Relaxed structures from a DFT study of these cases:
- a 2-atom Ni cluster on bare monoclinic HfO2(-111)
- a single Ni adatom on bare monoclinic HfO2(-111)
- a 3-atom Ni cluster on bare monoclinic HfO2(-111)
- a 4-atom Ni cluster on bare monoclinic HfO2(-111)
- a 5-atom Ni cluster on bare monoclinic HfO2(-111)
- a 6-atom Ni cluster on bare monoclinic HfO2(-111)

They can include metastable forms and reference structures, such as a clean host or a free molecule. Learned potentials proposed many of the starting structures, and made any amorphous part.

A slab (Hf36Ni5O72, net moment 2 μB), relaxed in PBEsol with the first 36 atoms held:
113
Lattice="11.8704 0 0 -4.9449 11.0328 0 0 0 27.3" pbc="T T F"
O 7.924 3.174 2
O 2.319 6.852 2
O -3.286 10.529 2
O 10.59 0.416 2.448
O 4.985 4.093 2.448
O -0.62 7.771 2.448
O 4.385 0.5 2.553
O -1.22 4.177 2.553
O 5.045 7.855 2.553
O 8.164 0.628 2.949
Hf 9.442 2.306 2.904
O 2.559 4.306 2.949
Hf 3.837 5.984 2.904
O -3.046 7.983 2.949
Hf -1.768 9.662 2.904
O 1.771 1.988 3.136
O 8.036 5.665 3.136
O 2.431 9.343 3.136
Hf 3.79 2.556 3.16
Hf -1.815 6.234 3.16
Hf 4.451 9.911 3.16
Hf 6.25 0.095 3.445
Hf 0.579 0.316 3.425
Hf 0.645 3.772 3.445
Hf 6.844 3.994 3.425
Hf 6.91 7.45 3.445
Hf 1.239 7.671 3.425
O 5.826 2.098 3.943
O 0.221 5.776 3.943
O 6.486 9.454 3.943
O -0.571 2.208 4.154
O 5.695 5.886 4.154
O 0.09 9.564 4.154
O 8.513 3.06 4.492
O 2.908 6.738 4.492
O -2.697 10.416 4.492
O 3.737 2.891 5.138
O -1.867 6.574 5.131
O 4.389 10.264 5.115
O 6.631 0.191 5.494
O 1.032 3.857 5.498
O 7.294 7.512 5.497
O 0.222 0.274 5.72
O 6.502 3.946 5.729
O 0.896 7.615 5.736
Hf 5.475 2.013 6.032
Hf -0.123 5.699 6.019
Hf 6.151 9.383 6.042
O 4.217 0.428 6.208
O -1.403 4.109 6.168
O 4.879 7.774 6.202
Hf -0.29 2.24 6.267
Hf 5.982 5.923 6.271
Hf 0.387 9.604 6.286
Hf 8.533 3.538 6.476
Hf 2.933 7.214 6.491
Hf -2.686 10.864 6.506
O 9.637 1.695 6.599
O 4.034 5.345 6.561
O -1.539 9.024 6.57
Hf 8.372 0.082 6.737
Hf 2.773 3.76 6.743
Hf -2.836 7.476 6.756
O 1.764 1.833 7.04
O 2.425 9.193 7.048
O 8.027 5.521 7.076
O -3.961 9.275 7.216
O 7.209 1.932 7.293
O 1.624 5.585 7.288
O -1.08 6.539 7.635
O 5.09 10.227 7.577
O 4.521 2.893 7.666
O -0.232 2.828 8.258
O 5.983 6.316 8.308
O 0.427 10.072 8.298
O 8.801 3.592 8.615
O 3.255 7.228 8.611
O -2.311 10.935 8.621
O -3.15 7.396 8.832
O 8.049 0.036 8.863
O 2.439 3.65 8.85
O 0.118 0.165 9.08
Hf 1.419 1.726 9.234
Hf 7.586 2.03 9.337
Hf 7.708 5.471 9.271
Hf 2.028 5.667 9.33
Hf 2.066 9.139 9.343
O 6.258 8.822 9.479
Hf -3.638 9.434 9.456
Hf 4.457 3.248 9.637
Hf -1.092 6.849 9.595
O 0.93 7.431 9.629
Hf 5.112 10.584 9.588
O 6.48 3.846 9.691
Hf -1.237 3.505 9.812
Hf 5.037 7.208 9.828
O 5.667 1.52 9.864
O 0.134 5.109 9.908
Hf -0.503 10.843 9.924
O -1.427 8.832 10.133
O 3.893 5.275 10.23
O 9.453 1.693 10.256
O -2.331 5.33 10.292
O 3.932 9.014 10.322
O 3.206 1.722 10.478
O 0.248 2.513 10.786
O 6.682 6.428 10.822
O 1.055 9.986 10.786
Ni 2.151 0.428 11.471
Ni -0.281 0.93 11.596
Ni 7.668 7.812 11.566
Ni -2.292 9.207 11.699
Ni -4.431 9.95 11.993

A slab (Hf36Ni5O72, net moment 2 μB), relaxed in rev-vdW-DF2 with the first 36 atoms held:
113
Lattice="11.8704 0 0 -4.9449 11.0328 0 0 0 27.3" pbc="T T F"
O 7.924 3.174 2
O 2.319 6.852 2
O -3.286 10.529 2
O 10.59 0.416 2.448
O 4.985 4.093 2.448
O -0.62 7.771 2.448
O 4.385 0.5 2.553
O -1.22 4.177 2.553
O 5.045 7.855 2.553
O 8.164 0.628 2.949
Hf 9.442 2.306 2.904
O 2.559 4.306 2.949
Hf 3.837 5.984 2.904
O -3.046 7.983 2.949
Hf -1.768 9.662 2.904
O 1.771 1.988 3.136
O 8.036 5.665 3.136
O 2.431 9.343 3.136
Hf 3.79 2.556 3.16
Hf -1.815 6.234 3.16
Hf 4.451 9.911 3.16
Hf 6.25 0.095 3.445
Hf 0.579 0.316 3.425
Hf 0.645 3.772 3.445
Hf 6.844 3.994 3.425
Hf 6.91 7.45 3.445
Hf 1.239 7.671 3.425
O 5.826 2.098 3.943
O 0.221 5.776 3.943
O 6.486 9.454 3.943
O -0.571 2.208 4.154
O 5.695 5.886 4.154
O 0.09 9.564 4.154
O 8.513 3.06 4.492
O 2.908 6.738 4.492
O -2.697 10.416 4.492
O -1.87 6.579 5.147
O 4.388 10.266 5.131
O 3.732 2.892 5.152
O 6.636 0.191 5.509
O 1.038 3.859 5.512
O 7.3 7.516 5.512
O 0.22 0.271 5.743
O 6.497 3.944 5.749
O 0.89 7.613 5.757
Hf -0.123 5.703 6.04
Hf 5.476 2.016 6.053
Hf 6.152 9.386 6.066
O 4.214 0.428 6.232
O -1.404 4.109 6.186
O 4.877 7.773 6.219
Hf -0.288 2.242 6.291
Hf 5.981 5.924 6.295
Hf 0.387 9.606 6.311
Hf 8.531 3.534 6.495
Hf 2.93 7.209 6.512
Hf -2.688 10.858 6.529
O 9.639 1.689 6.624
O 4.033 5.34 6.584
O -1.542 9.018 6.595
Hf 8.373 0.071 6.766
Hf 2.771 3.752 6.773
Hf -2.842 7.467 6.788
O 1.762 1.828 7.075
O 8.026 5.519 7.1
O 2.427 9.19 7.072
O 7.204 1.925 7.326
O 1.614 5.582 7.328
O -3.969 9.272 7.265
O 5.095 10.212 7.625
O 4.525 2.886 7.709
O -1.083 6.523 7.682
O -0.238 2.821 8.303
O 5.974 6.312 8.348
O 0.424 10.065 8.339
O 8.804 3.594 8.644
O 3.258 7.228 8.648
O -2.312 10.938 8.666
O 8.044 0.025 8.905
O 2.437 3.647 8.895
O -3.16 7.388 8.882
O 0.12 0.159 9.159
Hf 1.419 1.721 9.292
Hf 7.704 5.466 9.319
Hf 7.579 2.025 9.38
Hf 2.022 5.662 9.384
Hf 2.066 9.138 9.398
Hf -3.626 9.42 9.528
O 6.268 8.818 9.567
Hf 4.455 3.246 9.696
O 6.477 3.842 9.747
Hf -1.098 6.841 9.653
O 0.923 7.429 9.682
Hf 5.112 10.586 9.652
O 5.664 1.51 9.917
Hf -1.247 3.489 9.875
Hf 5.032 7.2 9.892
O 0.134 5.095 9.974
Hf -0.509 10.838 9.981
O -1.456 8.834 10.179
O 9.428 1.689 10.312
O 3.884 5.277 10.304
O -2.343 5.317 10.367
O 3.93 9.011 10.401
O 3.204 1.729 10.546
O 0.233 2.475 10.855
O 6.679 6.412 10.886
O 1.055 9.98 10.853
Ni 2.183 0.408 11.572
Ni 7.693 7.757 11.71
Ni -0.266 0.933 11.797
Ni -2.256 9.155 11.824
Ni -4.407 9.923 12.118

A slab (Hf36Ni5O72, net moment 2 μB), relaxed in PBEsol with the first 36 atoms held:
113
Lattice="11.8704 0 0 -4.9449 11.0328 0 0 0 27.3" pbc="T T F"
O 7.924 3.174 2
O 2.319 6.852 2
O -3.286 10.529 2
O 10.59 0.416 2.448
O 4.985 4.093 2.448
O -0.62 7.771 2.448
O 4.385 0.5 2.553
O -1.22 4.177 2.553
O 5.045 7.855 2.553
O 8.164 0.628 2.949
Hf 9.442 2.306 2.904
O 2.559 4.306 2.949
Hf 3.837 5.984 2.904
O -3.046 7.983 2.949
Hf -1.768 9.662 2.904
O 1.771 1.988 3.136
O 8.036 5.665 3.136
O 2.431 9.343 3.136
Hf 3.79 2.556 3.16
Hf -1.815 6.234 3.16
Hf 4.451 9.911 3.16
Hf 6.25 0.095 3.445
Hf 0.579 0.316 3.425
Hf 0.645 3.772 3.445
Hf 6.844 3.994 3.425
Hf 6.91 7.45 3.445
Hf 1.239 7.671 3.425
O 5.826 2.098 3.943
O 0.221 5.776 3.943
O 6.486 9.454 3.943
O -0.571 2.208 4.154
O 5.695 5.886 4.154
O 0.09 9.564 4.154
O 8.513 3.06 4.492
O 2.908 6.738 4.492
O -2.697 10.416 4.492
O 3.739 2.908 5.123
O -1.865 6.568 5.127
O 4.395 10.26 5.134
O 6.638 0.172 5.499
O 1.031 3.86 5.498
O 7.296 7.539 5.49
O 0.226 0.263 5.732
O 6.489 3.946 5.726
O 0.895 7.624 5.73
Hf 5.487 2.024 6.042
Hf -0.12 5.692 6.025
Hf 6.138 9.377 6.019
O 4.211 0.422 6.17
O -1.387 4.103 6.206
O 4.864 7.784 6.163
Hf -0.282 2.248 6.292
Hf 5.978 5.92 6.267
Hf 0.382 9.604 6.268
Hf 8.531 3.519 6.499
Hf 2.93 7.225 6.494
Hf -2.675 10.897 6.488
O 9.65 1.673 6.59
O 4.048 5.355 6.611
O -1.565 9.03 6.575
Hf 2.778 3.749 6.742
Hf -2.831 7.448 6.719
Hf 8.366 0.1 6.763
O 1.758 1.838 7.038
O 8.031 5.513 7.026
O 2.417 9.204 7.066
O 7.234 1.931 7.248
O 1.616 5.603 7.271
O -3.993 9.272 7.271
O 4.451 2.82 7.632
O -1.086 6.57 7.632
O 5.174 10.213 7.643
O -0.266 2.671 8.314
O 6.062 6.511 8.257
O 0.396 10.1 8.279
O 3.229 7.249 8.611
O -2.39 10.914 8.602
O 8.897 3.639 8.658
O 2.404 3.686 8.841
O -3.163 7.361 8.805
O 8.051 0.043 8.86
O 6.372 3.859 9.214
Hf 7.732 5.473 9.245
Hf 1.407 1.753 9.32
Hf 1.985 5.698 9.311
Hf 2.076 9.186 9.348
Hf -3.601 9.348 9.316
Hf 7.657 2.078 9.398
O 0.237 0.068 9.646
Hf 4.4 3.246 9.633
Hf -1.106 6.97 9.594
O 0.894 7.503 9.63
Hf 5.157 10.513 9.608
O 5.679 1.476 9.829
O 0.066 5.184 9.85
Hf 5.041 7.122 9.832
O 6.393 8.762 9.913
Hf -0.567 10.824 9.858
Hf -1.126 3.47 9.977
O 9.68 1.474 10.213
O 3.82 5.312 10.207
O -1.728 8.972 10.21
O 3.257 1.647 10.306
O 3.934 9.005 10.312
O -2.349 5.603 10.468
O 0.414 2.597 10.794
O 6.478 6.058 10.774
O 0.983 9.998 10.778
Ni 6.575 4.097 11.186
Ni 6.38 1.886 11.582
Ni 8.733 2.147 11.688
Ni 8.848 4.419 11.71
Ni 7.446 3.277 13.135

A slab (Hf36Ni5O72, net moment 2 μB), relaxed in rev-vdW-DF2 with the first 36 atoms held:
113
Lattice="11.8704 0 0 -4.9449 11.0328 0 0 0 27.3" pbc="T T F"
O 7.924 3.174 2
O 2.319 6.852 2
O -3.286 10.529 2
O 10.59 0.416 2.448
O 4.985 4.093 2.448
O -0.62 7.771 2.448
O 4.385 0.5 2.553
O -1.22 4.177 2.553
O 5.045 7.855 2.553
O 8.164 0.628 2.949
Hf 9.442 2.306 2.904
O 2.559 4.306 2.949
Hf 3.837 5.984 2.904
O -3.046 7.983 2.949
Hf -1.768 9.662 2.904
O 1.771 1.988 3.136
O 8.036 5.665 3.136
O 2.431 9.343 3.136
Hf 3.79 2.556 3.16
Hf -1.815 6.234 3.16
Hf 4.451 9.911 3.16
Hf 6.25 0.095 3.445
Hf 0.579 0.316 3.425
Hf 0.645 3.772 3.445
Hf 6.844 3.994 3.425
Hf 6.91 7.45 3.445
Hf 1.239 7.671 3.425
O 5.826 2.098 3.943
O 0.221 5.776 3.943
O 6.486 9.454 3.943
O -0.571 2.208 4.154
O 5.695 5.886 4.154
O 0.09 9.564 4.154
O 8.513 3.06 4.492
O 2.908 6.738 4.492
O -2.697 10.416 4.492
O 3.736 2.912 5.137
O -1.869 6.569 5.142
O 4.392 10.264 5.148
O 6.643 0.174 5.514
O 1.035 3.862 5.512
O 7.302 7.54 5.504
O 6.487 3.945 5.748
O 0.891 7.622 5.75
O 0.223 0.262 5.753
Hf -0.119 5.696 6.047
Hf 6.139 9.381 6.041
Hf 5.487 2.027 6.064
O 4.21 0.421 6.19
O -1.391 4.103 6.229
O 4.863 7.783 6.181
Hf -0.281 2.249 6.318
Hf 5.978 5.922 6.292
Hf 0.381 9.605 6.293
Hf 8.528 3.514 6.522
Hf 2.928 7.22 6.517
Hf -2.677 10.892 6.509
O 9.65 1.668 6.615
O 4.047 5.351 6.635
O -1.567 9.025 6.594
Hf -2.833 7.439 6.749
Hf 8.364 0.09 6.792
Hf 2.776 3.741 6.77
O 1.759 1.835 7.065
O 8.03 5.509 7.06
O 2.418 9.2 7.095
O 7.228 1.926 7.289
O 1.609 5.598 7.31
O -4.001 9.267 7.309
O 4.454 2.811 7.671
O -1.081 6.562 7.677
O 5.176 10.202 7.686
O 6.05 6.503 8.302
O 0.384 10.08 8.325
O -0.27 2.67 8.355
O 3.233 7.248 8.647
O -2.384 10.911 8.636
O 8.896 3.635 8.705
O -3.163 7.356 8.85
O 8.047 0.035 8.906
O 2.406 3.681 8.885
O 6.371 3.854 9.275
Hf 7.726 5.468 9.301
Hf 1.405 1.755 9.374
Hf 1.983 5.694 9.364
Hf 2.074 9.185 9.408
Hf -3.604 9.344 9.368
Hf 7.652 2.068 9.455
O 0.236 0.069 9.697
Hf 4.4 3.239 9.688
Hf -1.112 6.963 9.654
O 0.892 7.502 9.698
Hf 5.154 10.51 9.665
O 5.674 1.467 9.868
O 0.064 5.177 9.903
Hf 5.037 7.119 9.899
Hf -0.576 10.818 9.918
Hf -1.138 3.465 10.036
O 6.393 8.757 9.973
O 9.675 1.472 10.266
O 3.814 5.309 10.283
O -1.739 8.97 10.289
O 3.25 1.64 10.384
O 3.928 8.999 10.391
O -2.357 5.587 10.533
O 6.49 6.066 10.843
O 0.413 2.596 10.86
O 0.99 10.006 10.85
Ni 6.569 4.081 11.296
Ni 6.368 1.842 11.671
Ni 8.734 2.123 11.782
Ni 8.863 4.421 11.84
Ni 7.436 3.24 13.267

A slab (Hf36Ni6O72, net moment 4 μB), relaxed in r2SCAN+rVV10 with the first 36 atoms held:
114
Lattice="11.8704 0 0 -4.9449 11.0328 0 0 0 27.3" pbc="T T F"
O 7.924 3.174 2
O 2.319 6.852 2
O -3.286 10.529 2
O 10.59 0.416 2.448
O 4.985 4.093 2.448
O -0.62 7.771 2.448
O 4.385 0.5 2.553
O -1.22 4.177 2.553
O 5.045 7.855 2.553
O 8.164 0.628 2.949
Hf 9.442 2.306 2.904
O 2.559 4.306 2.949
Hf 3.837 5.984 2.904
O -3.046 7.983 2.949
Hf -1.768 9.662 2.904
O 1.771 1.988 3.136
O 8.036 5.665 3.136
O 2.431 9.343 3.136
Hf 3.79 2.556 3.16
Hf -1.815 6.234 3.16
Hf 4.451 9.911 3.16
Hf 6.25 0.095 3.445
Hf 0.579 0.316 3.425
Hf 0.645 3.772 3.445
Hf 6.844 3.994 3.425
Hf 6.91 7.45 3.445
Hf 1.239 7.671 3.425
O 5.826 2.098 3.943
O 0.221 5.776 3.943
O 6.486 9.454 3.943
O -0.571 2.208 4.154
O 5.695 5.886 4.154
O 0.09 9.564 4.154
O 8.513 3.06 4.492
O 2.908 6.738 4.492
O -2.697 10.416 4.492
O 3.746 2.906 5.132
O -1.885 6.591 5.103
O 4.399 10.248 5.141
O 6.642 0.185 5.504
O 1.032 3.824 5.494
O 7.29 7.547 5.496
O 0.236 0.265 5.738
O 6.502 3.943 5.742
O 0.883 7.634 5.72
Hf 5.489 2.03 6.026
Hf -0.11 5.708 6.033
Hf 6.142 9.375 6.041
O 4.207 0.437 6.165
O -1.378 4.09 6.206
O 4.883 7.786 6.225
Hf -0.288 2.24 6.273
Hf 5.989 5.931 6.299
Hf 0.371 9.596 6.276
Hf 8.545 3.548 6.494
Hf 2.925 7.194 6.506
Hf -2.668 10.896 6.479
O 9.629 1.674 6.562
O 4.069 5.347 6.583
O -1.568 9.052 6.616
Hf 8.376 0.082 6.747
Hf 2.769 3.79 6.748
Hf -2.838 7.431 6.734
O 2.426 9.193 7.046
O 1.771 1.849 7.068
O 8.024 5.527 7.058
O 1.655 5.595 7.194
O 7.229 1.929 7.301
O -4 9.281 7.308
O -1.191 6.527 7.524
O 4.524 2.857 7.649
O 5.186 10.259 7.67
O -0.297 2.563 8.319
O 6.031 6.385 8.331
O 0.437 10.21 8.268
O 8.866 3.6 8.637
O 3.287 7.258 8.635
O -2.408 10.965 8.609
O 2.434 3.715 8.836
O -3.123 7.378 8.9
O 3.095 11.022 8.856
O 0.786 7.52 8.992
Hf 1.455 1.784 9.273
Hf 7.629 2.005 9.339
Hf 2.06 9.091 9.256
O -0.032 5.102 9.366
Hf 7.661 5.488 9.375
Hf 1.952 5.741 9.411
Hf -3.626 9.393 9.357
Hf -1.094 6.895 9.549
Hf 4.508 3.201 9.605
O 6.529 3.778 9.629
Hf 5.124 10.607 9.641
O 0.232 0.158 9.735
Hf -1.216 3.491 9.838
O 6.319 8.862 9.848
Hf -0.566 10.88 9.833
O 5.757 1.449 9.947
Hf 5.067 7.162 9.96
O 4.117 5.176 10.138
O 9.496 1.611 10.242
O 3.281 1.675 10.303
O -1.777 9.152 10.304
O -2.324 5.294 10.51
O 3.868 9.117 10.469
O 0.431 2.754 10.828
O 6.647 6.315 10.82
O 0.839 9.76 10.809
Ni 2.791 7.867 11.537
Ni -0.214 8.266 11.582
Ni 3.106 5.55 11.731
Ni 1.237 4.131 11.804
Ni 1.012 6.385 11.85
Ni -1.309 6.171 12.003

A slab (Hf36Ni6O72, net moment 6 μB), relaxed in r2SCAN+rVV10 with the first 36 atoms held:
114
Lattice="11.8704 0 0 -4.9449 11.0328 0 0 0 27.3" pbc="T T F"
O 7.924 3.174 2
O 2.319 6.852 2
O -3.286 10.529 2
O 10.59 0.416 2.448
O 4.985 4.093 2.448
O -0.62 7.771 2.448
O 4.385 0.5 2.553
O -1.22 4.177 2.553
O 5.045 7.855 2.553
O 8.164 0.628 2.949
Hf 9.442 2.306 2.904
O 2.559 4.306 2.949
Hf 3.837 5.984 2.904
O -3.046 7.983 2.949
Hf -1.768 9.662 2.904
O 1.771 1.988 3.136
O 8.036 5.665 3.136
O 2.431 9.343 3.136
Hf 3.79 2.556 3.16
Hf -1.815 6.234 3.16
Hf 4.451 9.911 3.16
Hf 6.25 0.095 3.445
Hf 0.579 0.316 3.425
Hf 0.645 3.772 3.445
Hf 6.844 3.994 3.425
Hf 6.91 7.45 3.445
Hf 1.239 7.671 3.425
O 5.826 2.098 3.943
O 0.221 5.776 3.943
O 6.486 9.454 3.943
O -0.571 2.208 4.154
O 5.695 5.886 4.154
O 0.09 9.564 4.154
O 8.513 3.06 4.492
O 2.908 6.738 4.492
O -2.697 10.416 4.492
O 3.734 2.885 5.132
O -1.874 6.579 5.138
O 4.399 10.249 5.122
O 6.631 0.182 5.493
O 1.029 3.862 5.498
O 7.303 7.522 5.508
O 0.225 0.267 5.733
O 6.494 3.94 5.728
O 0.887 7.615 5.74
Hf 5.479 2.015 6.034
Hf -0.139 5.713 6.039
Hf 6.168 9.376 6.051
O 4.215 0.432 6.241
O -1.398 4.103 6.181
O 4.891 7.776 6.226
Hf -0.293 2.241 6.265
Hf 5.982 5.916 6.273
Hf 0.385 9.597 6.288
Hf 8.538 3.53 6.477
O 4.029 5.346 6.543
Hf 2.936 7.211 6.489
Hf -2.686 10.861 6.508
O 9.641 1.676 6.58
O -1.551 9.033 6.573
Hf 8.37 0.066 6.728
Hf 2.768 3.77 6.724
Hf -2.834 7.471 6.789
O 1.764 1.839 7.033
O 2.457 9.179 7.023
O 8.022 5.504 7.063
O 7.216 1.917 7.278
O 1.613 5.6 7.29
O -3.97 9.289 7.278
O 4.529 2.914 7.648
O 5.138 10.247 7.608
O -1.103 6.536 7.664
O -0.233 2.766 8.272
O 5.948 6.258 8.314
O 0.49 10.065 8.276
O 8.817 3.553 8.601
O 3.226 7.239 8.62
O -2.415 10.996 8.653
O 2.438 3.676 8.823
O -3.232 7.331 8.845
O 3.083 11.021 8.842
Hf 1.47 1.79 9.241
Hf 7.598 1.996 9.324
Hf 7.717 5.425 9.268
Hf 2.002 5.668 9.341
Hf 2.05 9.1 9.342
O 0.114 0.168 9.458
Hf -3.627 9.371 9.537
Hf 4.492 3.267 9.616
O 6.266 8.794 9.578
Hf 5.06 10.539 9.589
O 6.509 3.804 9.721
Hf -1.134 6.836 9.666
O 0.913 7.418 9.705
O -1.444 8.882 9.737
O 5.683 1.491 9.796
Hf 5.048 7.159 9.844
Hf -0.574 10.896 9.83
Hf -1.22 3.439 9.852
O 0.118 5.073 9.88
O 9.453 1.608 10.224
O 3.879 5.281 10.241
O 9.513 5.256 10.318
O 3.905 8.994 10.346
O 3.259 1.78 10.377
O 0.274 2.469 10.804
O 6.682 6.38 10.811
O 1.061 9.976 10.839
Ni 0.334 0.612 11.408
Ni -2.067 8.877 11.555
Ni 7.976 7.468 11.703
Ni 2.634 0.177 11.805
Ni -0.229 10.063 12.235
Ni -4.05 9.648 12.429

A slab (Hf36Ni6O72, net moment 4 μB), relaxed in r2SCAN+rVV10 with the first 36 atoms held:
114
Lattice="11.8704 0 0 -4.9449 11.0328 0 0 0 27.3" pbc="T T F"
O 7.924 3.174 2
O 2.319 6.852 2
O -3.286 10.529 2
O 10.59 0.416 2.448
O 4.985 4.093 2.448
O -0.62 7.771 2.448
O 4.385 0.5 2.553
O -1.22 4.177 2.553
O 5.045 7.855 2.553
O 8.164 0.628 2.949
Hf 9.442 2.306 2.904
O 2.559 4.306 2.949
Hf 3.837 5.984 2.904
O -3.046 7.983 2.949
Hf -1.768 9.662 2.904
O 1.771 1.988 3.136
O 8.036 5.665 3.136
O 2.431 9.343 3.136
Hf 3.79 2.556 3.16
Hf -1.815 6.234 3.16
Hf 4.451 9.911 3.16
Hf 6.25 0.095 3.445
Hf 0.579 0.316 3.425
Hf 0.645 3.772 3.445
Hf 6.844 3.994 3.425
Hf 6.91 7.45 3.445
Hf 1.239 7.671 3.425
O 5.826 2.098 3.943
O 0.221 5.776 3.943
O 6.486 9.454 3.943
O -0.571 2.208 4.154
O 5.695 5.886 4.154
O 0.09 9.564 4.154
O 8.513 3.06 4.492
O 2.908 6.738 4.492
O -2.697 10.416 4.492
O 3.744 2.91 5.133
O -1.865 6.601 5.117
O 4.403 10.263 5.134
O 6.641 0.187 5.497
O 1.035 3.84 5.496
O 7.299 7.543 5.498
O 0.233 0.274 5.731
O 6.494 3.941 5.741
O 0.886 7.633 5.723
Hf 5.486 2.027 6.032
Hf -0.116 5.711 6.045
Hf 6.143 9.378 6.033
O 4.204 0.434 6.157
O -1.39 4.098 6.163
O 4.875 7.792 6.183
Hf -0.287 2.253 6.27
Hf 5.988 5.931 6.288
Hf 0.372 9.599 6.277
Hf 8.544 3.543 6.491
Hf 2.927 7.213 6.497
Hf -2.671 10.902 6.479
O 9.649 1.673 6.586
O 4.06 5.359 6.597
O -1.557 9.042 6.629
Hf 8.376 0.087 6.74
Hf 2.773 3.789 6.746
Hf -2.828 7.426 6.741
O 8.036 5.515 7.038
O 2.428 9.208 7.036
O 1.755 1.85 7.063
O 1.643 5.602 7.215
O 7.224 1.917 7.291
O -3.993 9.296 7.278
O -1.177 6.481 7.61
O 4.516 2.852 7.656
O 5.177 10.238 7.66
O -0.256 2.755 8.301
O 6.054 6.437 8.283
O 0.462 10.238 8.261
O 8.863 3.558 8.608
O 3.298 7.323 8.633
O -2.389 10.964 8.605
O 2.444 3.722 8.831
O 8.056 0 8.853
O -3.17 7.4 8.851
O 0.792 7.566 9.027
Hf 1.454 1.812 9.276
Hf 7.621 2.006 9.335
Hf 7.695 5.472 9.328
Hf 2.079 9.115 9.254
Hf -3.618 9.394 9.317
Hf 2.048 5.764 9.366
O 0.218 0.187 9.622
Hf 4.501 3.21 9.623
O 6.525 3.779 9.602
Hf -1.137 6.981 9.615
Hf 5.141 10.624 9.626
O 0.062 5.207 9.733
Hf -0.569 10.867 9.823
O 5.741 1.454 9.939
Hf -1.23 3.519 9.857
Hf 5.128 7.164 9.928
O 6.352 8.895 9.877
O 4.148 5.226 10.049
O 9.508 1.637 10.24
O -1.758 9.048 10.214
O 3.266 1.664 10.305
O -2.328 5.348 10.29
O 3.91 9.134 10.463
O 0.414 2.694 10.82
O 6.679 6.312 10.78
O 0.87 9.822 10.795
Ni 0.629 5.9 11.461
Ni 3.083 5.513 11.626
Ni 3.072 7.927 11.73
Ni 0.819 8.192 11.781
Ni 1.488 3.835 11.924
Ni 1.852 6.612 13.188

A slab (Hf36Ni6O72, net moment 6 μB), relaxed in PBEsol with the first 36 atoms held:
114
Lattice="11.8704 0 0 -4.9449 11.0328 0 0 0 27.3" pbc="T T F"
O 7.924 3.174 2
O 2.319 6.852 2
O -3.286 10.529 2
O 10.59 0.416 2.448
O 4.985 4.093 2.448
O -0.62 7.771 2.448
O 4.385 0.5 2.553
O -1.22 4.177 2.553
O 5.045 7.855 2.553
O 8.164 0.628 2.949
Hf 9.442 2.306 2.904
O 2.559 4.306 2.949
Hf 3.837 5.984 2.904
O -3.046 7.983 2.949
Hf -1.768 9.662 2.904
O 1.771 1.988 3.136
O 8.036 5.665 3.136
O 2.431 9.343 3.136
Hf 3.79 2.556 3.16
Hf -1.815 6.234 3.16
Hf 4.451 9.911 3.16
Hf 6.25 0.095 3.445
Hf 0.579 0.316 3.425
Hf 0.645 3.772 3.445
Hf 6.844 3.994 3.425
Hf 6.91 7.45 3.445
Hf 1.239 7.671 3.425
O 5.826 2.098 3.943
O 0.221 5.776 3.943
O 6.486 9.454 3.943
O -0.571 2.208 4.154
O 5.695 5.886 4.154
O 0.09 9.564 4.154
O 8.513 3.06 4.492
O 2.908 6.738 4.492
O -2.697 10.416 4.492
O 3.733 2.881 5.133
O -1.876 6.573 5.137
O 4.396 10.246 5.121
O 6.627 0.182 5.491
O 1.027 3.862 5.497
O 7.299 7.521 5.506
O 0.225 0.266 5.728
O 6.495 3.939 5.724
O 0.889 7.612 5.736
Hf 5.475 2.011 6.028
Hf -0.14 5.706 6.03
Hf 6.162 9.373 6.045
O 4.214 0.428 6.246
O -1.4 4.101 6.183
O 4.887 7.773 6.228
Hf -0.291 2.242 6.263
Hf 5.984 5.917 6.274
Hf 0.388 9.597 6.285
Hf 8.532 3.529 6.477
O 4.029 5.346 6.545
Hf 2.931 7.208 6.489
Hf -2.692 10.855 6.509
O 9.639 1.679 6.579
O -1.55 9.032 6.569
Hf 8.37 0.07 6.729
Hf 2.769 3.769 6.728
Hf -2.835 7.474 6.786
O 1.76 1.836 7.031
O 2.451 9.179 7.024
O 8.016 5.504 7.066
O 7.216 1.916 7.274
O 1.615 5.594 7.289
O -3.972 9.286 7.271
O 4.528 2.913 7.643
O 5.131 10.253 7.597
O -1.099 6.539 7.653
O -0.232 2.764 8.271
O 5.946 6.258 8.316
O 0.482 10.048 8.28
O 8.812 3.557 8.603
O 3.217 7.242 8.624
O -2.416 10.989 8.654
O 2.438 3.666 8.826
O -3.225 7.33 8.836
O 3.074 11.018 8.841
Hf 1.47 1.78 9.24
Hf 7.598 2.001 9.317
Hf 7.717 5.429 9.273
Hf 2.004 5.664 9.338
Hf 2.044 9.091 9.344
O 0.101 0.159 9.425
O 6.246 8.792 9.54
Hf -3.647 9.364 9.541
Hf 4.492 3.263 9.61
Hf -1.134 6.823 9.646
Hf 5.046 10.538 9.582
O 6.508 3.805 9.726
O 0.908 7.409 9.713
O 5.682 1.49 9.791
Hf -1.221 3.431 9.847
Hf 5.044 7.16 9.843
O -1.454 8.876 9.761
Hf -0.574 10.894 9.823
O 0.12 5.066 9.879
O 9.447 1.607 10.213
O 3.879 5.275 10.232
O -2.347 5.256 10.305
O 3.9 8.992 10.344
O 3.264 1.775 10.386
O 0.262 2.452 10.806
O 6.683 6.39 10.817
O 1.055 9.971 10.848
Ni 0.369 0.593 11.342
Ni 7.915 7.572 11.628
Ni -2.062 8.882 11.582
Ni 2.653 0.214 11.783
Ni -0.25 10.07 12.201
Ni -3.978 9.699 12.384
